Relaxed structures from a DFT study of these cases:
- MoCl5 adsorbed on a full inhibitor layer of CF3C2H4SH (bound by CF3C2H4SH + OH* → C3H4SF3* + H2O; 2.7 per nm²) on amorphous Al2O3 with 7.2 OH per nm²
- the reaction MoCl5 → MoCl4* + Cl* at a full inhibitor layer of CF3C2H4SH (bound by CF3C2H4SH + OH* → C3H4SF3* + H2O; 2.7 per nm²) on amorphous Al2O3 with 7.2 OH per nm²
- the reaction O-H* + MoCl5 → O-MoCl4* + HCl at a full inhibitor layer of CF3C2H4SH (bound by CF3C2H4SH + OH* → C3H4SF3* + H2O; 2.7 per nm²) on amorphous Al2O3 with 7.2 OH per nm²
- the reaction [C3H4F3S]* + MoCl5 → Cl* + [C3H4F3S]MoCl4 at a full inhibitor layer of CF3C2H4SH (bound by CF3C2H4SH + OH* → C3H4SF3* + H2O; 2.7 per nm²) on amorphous Al2O3 with 7.2 OH per nm²
- MoCl5 adsorbed on a full inhibitor layer of CF3C2H4SH (bound by CF3C2H4SH + OH* → C3H4SF3* + H2O; 2.7 per nm²), less one molecule per cell, on amorphous Al2O3 with 7.2 OH per nm²
- the reaction [C3H4F3S]* + MoCl5 → Cl* + [C3H4F3S]MoCl4 at a full inhibitor layer of CF3C2H4SH (bound by CF3C2H4SH + OH* → C3H4SF3* + H2O; 2.7 per nm²), less one molecule per cell, on amorphous Al2O3 with 7.2 OH per nm²
- the reaction MoCl5 → MoCl4* + Cl* at a full inhibitor layer of CF3C2H4SH (bound by CF3C2H4SH + OH* → C3H4SF3* + H2O; 2.7 per nm²), less one molecule per cell, on amorphous Al2O3 with 7.2 OH per nm²
- the reaction O-H* + MoCl5 → O-MoCl4* + HCl at a full inhibitor layer of CF3C2H4SH (bound by CF3C2H4SH + OH* → C3H4SF3* + H2O; 2.7 per nm²), less one molecule per cell, on amorphous Al2O3 with 7.2 OH per nm²

They can include metastable forms and reference structures, such as a clean host or a free molecule. Learned potentials proposed many of the starting structures, and made any amorphous part.

A slab (Al36C6Cl4F6H19MoO59S2, net moment 1 μB), relaxed in r2SCAN+rVV10 with the first 52 atoms held:
133
Lattice="10.3634 0 0 -0.0736 10.699 0 0 0 27.5" pbc="T T F"
H 0.559 4.656 6
H 9.607 0.713 6.199
H 5.632 10.403 6.731
O 0.467 5.129 6.829
O 9.748 10.666 6.761
H 9.216 6.821 7.071
O 5.081 10.394 7.52
H 5.85 3.325 7.611
H 1.074 0.032 7.696
O 8.667 6.339 7.703
O 9.895 2.857 7.856
O 7.309 9.059 7.923
O 7.394 1.112 8.008
O 5.21 2.731 8.013
O 2.407 3.369 8.13
Al 9.449 4.684 8.081
Al 1.776 5.05 8.104
O 2.843 6.349 8.106
Al 8.641 10.293 8.097
O 1.708 0.529 8.281
Al 1.059 2.227 8.485
Al 5.694 1.061 8.626
O 7.882 4.029 8.639
O 9.609 8.793 8.656
Al 8.473 2.212 8.85
Al 5.698 9.097 8.78
Al 8.071 7.672 8.858
O 3.776 9.044 9.201
Al 3.864 3.176 9.336
O 0.419 4.942 9.326
O 9.387 0.712 9.424
Al 3.141 7.388 9.432
O 4.031 1.361 9.509
O 6.329 7.542 9.528
Al 2.936 10.63 9.5
O 5.972 10.427 9.972
Al 6.879 4.149 10.114
O 0.801 2.328 10.245
O 5.134 4.168 10.174
Al 10.305 8.272 10.16
O 1.593 7.613 10.329
O 9.011 7.104 10.36
O 7.605 2.534 10.503
O 2.728 4.054 10.619
Al 0.226 0.58 10.739
O 4.096 6.629 10.674
Al 0.954 4.024 10.781
O 1.936 10.629 10.955
O 7.274 5.504 11.122
Al 5.875 6.843 11.183
O 9.971 9.604 11.252
Al 4.009 4.947 11.604
Al 5.891 10.119 11.647
Al 8.878 5.943 11.712
O 10.078 4.61 11.942
Al 8.008 1.819 12.095
Al 2.007 7.279 12.093
O 9.717 1.284 12.182
O 6.389 8.456 12.215
O 4.393 10.539 12.521
O 6.888 0.54 12.595
O 2.48 5.639 12.576
O 5.25 5.963 12.598
O 0.314 7.474 12.709
Al 2.56 10.399 12.683
O 4.451 3.615 12.85
Al 10.109 9.171 12.904
O 2.772 8.533 13.082
O 7.582 3.107 13.181
O 2.325 1.455 13.325
O 8.65 5.976 13.535
O 0.915 10.258 13.503
Al 0.415 1.26 13.664
Al 6.002 3.346 13.809
Al 9.743 4.432 13.819
Al 3.504 2.559 13.877
Al 7.113 8.532 13.896
O 8.859 8.654 14.001
Al 5.367 0.227 14.056
O 0.145 2.919 14.182
Al 2.296 5.374 14.312
Al 5.191 6.156 14.291
O 5.074 1.903 14.514
Al 10.007 7.102 14.472
O 0.61 5.567 14.585
O 3.546 6.56 14.83
O 6.532 7.163 14.804
O 6.659 10.023 14.825
O 9.508 0.844 14.934
O 6.062 4.732 14.906
O 2.753 3.77 14.984
Al 2.904 8.318 14.953
O 3.941 9.942 14.967
Al 7.662 5.642 15.189
O 1.053 8.104 15.253
O 8.714 4.206 15.382
Al 8.121 0.091 15.638
Al 9.368 2.571 15.66
H 2.083 3.414 15.652
O 8.92 6.803 15.947
H 3.988 10.025 15.945
H 0.912 8.226 16.206
O 7.772 1.722 16.316
H 9.344 6.486 16.75
H 4.173 5.557 16.843
H 7.165 1.957 17.025
H 5.516 7.733 16.956
O 8.475 9.683 16.959
S 0.713 2.561 17.174
S 3.195 8.373 17.313
F 6.924 5.658 17.351
C 4.75 7.478 17.689
F 5.718 3.891 17.802
H 0.701 4.916 17.758
C 4.563 5.962 17.775
C 5.819 5.198 18.094
C 0.416 3.995 18.273
H 9.716 4.048 18.512
H 3.845 5.716 18.561
H 5.079 7.87 18.65
Mo 8.417 9.715 18.717
Cl 6.231 10.667 18.653
Cl 0.164 8.779 18.922
H 2.28 3.639 19.318
F 6.205 5.297 19.36
C 1.228 3.823 19.548
F 1.765 6.106 19.836
Cl 9.162 0.832 19.878
Cl 7.584 7.964 19.868
H 0.866 2.97 20.123
C 1.169 5.044 20.426
F 10.266 5.411 20.702
F 1.796 4.844 21.597

A slab (Al36C3ClF3H16O59S), relaxed in r2SCAN+rVV10 with the first 52 atoms held:
119
Lattice="10.3634 0 0 -0.0736 10.699 0 0 0 27.5" pbc="T T F"
H 0.559 4.656 6
H 9.607 0.713 6.199
H 5.632 10.403 6.731
O 0.467 5.129 6.829
O 9.748 10.666 6.761
H 9.216 6.821 7.071
O 5.081 10.394 7.52
H 5.85 3.325 7.611
H 1.074 0.032 7.696
O 8.667 6.339 7.703
O 9.895 2.857 7.856
O 7.309 9.059 7.923
O 7.394 1.112 8.008
O 5.21 2.731 8.013
O 2.407 3.369 8.13
Al 9.449 4.684 8.081
Al 1.776 5.05 8.104
O 2.843 6.349 8.106
Al 8.641 10.293 8.097
O 1.708 0.529 8.281
Al 1.059 2.227 8.485
Al 5.694 1.061 8.626
O 7.882 4.029 8.639
O 9.609 8.793 8.656
Al 8.473 2.212 8.85
Al 5.698 9.097 8.78
Al 8.071 7.672 8.858
O 3.776 9.044 9.201
Al 3.864 3.176 9.336
O 0.419 4.942 9.326
O 9.387 0.712 9.424
Al 3.141 7.388 9.432
O 4.031 1.361 9.509
O 6.329 7.542 9.528
Al 2.936 10.63 9.5
O 5.972 10.427 9.972
Al 6.879 4.149 10.114
O 0.801 2.328 10.245
O 5.134 4.168 10.174
Al 10.305 8.272 10.16
O 1.593 7.613 10.329
O 9.011 7.104 10.36
O 7.605 2.534 10.503
O 2.728 4.054 10.619
Al 0.226 0.58 10.739
O 4.096 6.629 10.674
Al 0.954 4.024 10.781
O 1.936 10.629 10.955
O 7.274 5.504 11.122
Al 5.875 6.843 11.183
O 9.971 9.604 11.252
Al 4.009 4.947 11.604
Al 5.879 10.119 11.64
Al 8.887 5.936 11.698
O 10.074 4.591 11.935
Al 8.004 1.822 12.098
Al 2.008 7.273 12.085
O 9.71 1.274 12.198
O 6.38 8.464 12.21
O 4.393 10.561 12.512
O 6.865 0.555 12.591
O 2.488 5.642 12.589
O 5.244 5.971 12.618
O 0.311 7.454 12.687
Al 2.566 10.412 12.677
O 4.451 3.617 12.852
Al 10.119 9.155 12.897
O 2.774 8.54 13.055
O 7.571 3.118 13.173
O 2.324 1.452 13.341
O 8.646 5.952 13.507
O 0.922 10.246 13.501
Al 0.407 1.237 13.695
Al 5.997 3.372 13.815
Al 9.733 4.398 13.806
Al 3.504 2.561 13.88
Al 7.105 8.552 13.894
Al 5.426 0.255 14.027
O 8.854 8.637 13.964
O 0.133 2.898 14.198
Al 2.284 5.392 14.33
Al 5.167 6.179 14.323
O 5.082 1.917 14.526
Al 9.99 7.079 14.459
O 0.587 5.545 14.569
O 6.522 7.179 14.799
O 6.696 10.048 14.822
O 6.061 4.753 14.936
O 3.521 6.594 14.866
Al 2.88 8.351 14.911
O 3.973 9.929 14.93
O 9.552 0.821 15.013
O 2.747 3.778 14.979
Al 7.679 5.659 15.103
O 1.04 8.077 15.194
O 8.682 4.189 15.362
H 2.074 3.43 15.644
Al 9.364 2.558 15.688
Al 8.126 10.674 15.742
O 8.892 6.784 15.929
H 4.009 10.059 15.894
H 0.918 8.255 16.138
O 7.816 1.641 16.397
H 8.611 7.616 16.37
H 7.11 1.979 16.948
O 8.458 9.387 16.854
H 10.317 5.08 17.132
Cl 3.046 8.522 17.186
S 0.653 2.759 17.263
H 8.918 9.537 17.68
C 0.409 4.462 17.905
H 1.399 4.861 18.132
F 8.979 6.616 18.861
H 8.934 4.021 18.964
C 9.916 4.456 19.164
C 9.687 5.839 19.714
H 0.022 3.864 19.951
F 0.478 6.489 19.96
F 8.997 5.803 20.869
